Relaxed surfaces of TaB (Cmcm)

Miller indices refer to the conventional cell with roughly a = 3.3 Å, b = 8.7 Å, c = 3.2 Å. A slab's termination, or an adsorbate's site, needn't be the most stable one. Unless it was free, the lattice is the bulk crystal's, which may come from another functional.

A (111) slab with O added as an adsorbate (B24OTa24), relaxed in RPBE with the first 24 atoms held:
49
Lattice="-5.7823 4.5266 0 -7.9836 -4.5266 0 0 0 22.3967" pbc="T T F"
B -9.564 -0.196 6.279
B -4.975 -0.196 6.279
B -0.386 -0.196 6.279
Ta -11.876 0.44 6.441
Ta -7.288 0.44 6.441
Ta -2.699 0.44 6.441
B -10.638 -1.595 6.699
B -6.049 -1.595 6.699
B -7.243 2.932 6.699
Ta -8.365 -2.258 6.894
Ta -9.558 2.269 6.894
Ta -4.97 2.269 6.894
B -11.84 -0.78 8.463
B -7.252 -0.78 8.463
B -2.663 -0.78 8.463
Ta -9.53 -0.084 8.624
Ta -4.942 -0.084 8.624
Ta -0.353 -0.084 8.624
Ta -6.044 -2.833 9.041
Ta -7.237 1.694 9.041
Ta -2.649 1.694 9.041
B -8.333 -2.102 9.245
B -3.745 -2.102 9.245
B -4.938 2.424 9.245
B -6.062 3.139 10.639
B -9.461 -1.38 10.673
B -4.873 -1.377 10.652
Ta -2.567 -0.663 10.847
Ta -7.163 -0.648 10.849
Ta -11.745 -0.646 10.853
Ta -8.272 -3.401 11.291
Ta -9.461 1.144 11.266
Ta -4.855 1.12 11.257
B -7.142 1.809 11.411
B -5.984 -2.68 11.475
B -2.564 1.85 11.488
B -7.037 -1.958 12.968
Ta -4.796 -1.233 13.007
B -3.735 2.58 12.991
Ta -6.007 3.245 12.985
Ta -9.383 -1.229 13.068
B -8.33 2.624 13.19
Ta -11.639 0.557 13.439
Ta -7.094 0.593 13.418
Ta -2.495 0.566 13.459
B -9.393 1.2 13.633
B -4.799 1.177 13.595
B -8.109 -3.354 13.736
O -9.177 -2.777 14.584

A (111) slab with O added as an adsorbate (B24OTa24), relaxed in RPBE with the first 24 atoms held:
49
Lattice="-5.7823 4.5266 0 -7.9836 -4.5266 0 0 0 22.3967" pbc="T T F"
B -9.564 -0.196 6.279
B -4.975 -0.196 6.279
B -0.386 -0.196 6.279
Ta -11.876 0.44 6.441
Ta -7.288 0.44 6.441
Ta -2.699 0.44 6.441
B -10.638 -1.595 6.699
B -6.049 -1.595 6.699
B -7.243 2.932 6.699
Ta -8.365 -2.258 6.894
Ta -9.558 2.269 6.894
Ta -4.97 2.269 6.894
B -11.84 -0.78 8.463
B -7.252 -0.78 8.463
B -2.663 -0.78 8.463
Ta -9.53 -0.084 8.624
Ta -4.942 -0.084 8.624
Ta -0.353 -0.084 8.624
Ta -6.044 -2.833 9.041
Ta -7.237 1.694 9.041
Ta -2.649 1.694 9.041
B -8.333 -2.102 9.245
B -3.745 -2.102 9.245
B -4.938 2.424 9.245
B -4.867 -1.389 10.647
B -9.464 -1.382 10.666
B -6.073 3.147 10.66
Ta -2.58 -0.649 10.843
Ta -11.764 -0.653 10.855
Ta -7.159 -0.657 10.872
Ta -9.46 1.112 11.248
Ta -8.268 -3.392 11.292
Ta -4.888 1.131 11.264
B -5.939 -2.717 11.417
B -7.165 1.827 11.444
B -2.572 1.822 11.411
Ta -9.499 -1.223 13.026
Ta -4.801 -1.239 13.01
Ta -6.049 3.318 13.013
B -8.344 2.598 13.088
B -3.798 2.671 13.241
Ta -2.61 0.596 13.423
Ta -11.75 0.653 13.45
Ta -7.153 0.602 13.475
B -9.396 1.195 13.56
B -4.87 1.302 13.631
B -8.36 -3.407 13.669
B -7.487 -1.891 13.77
O -6.244 -1.784 14.429
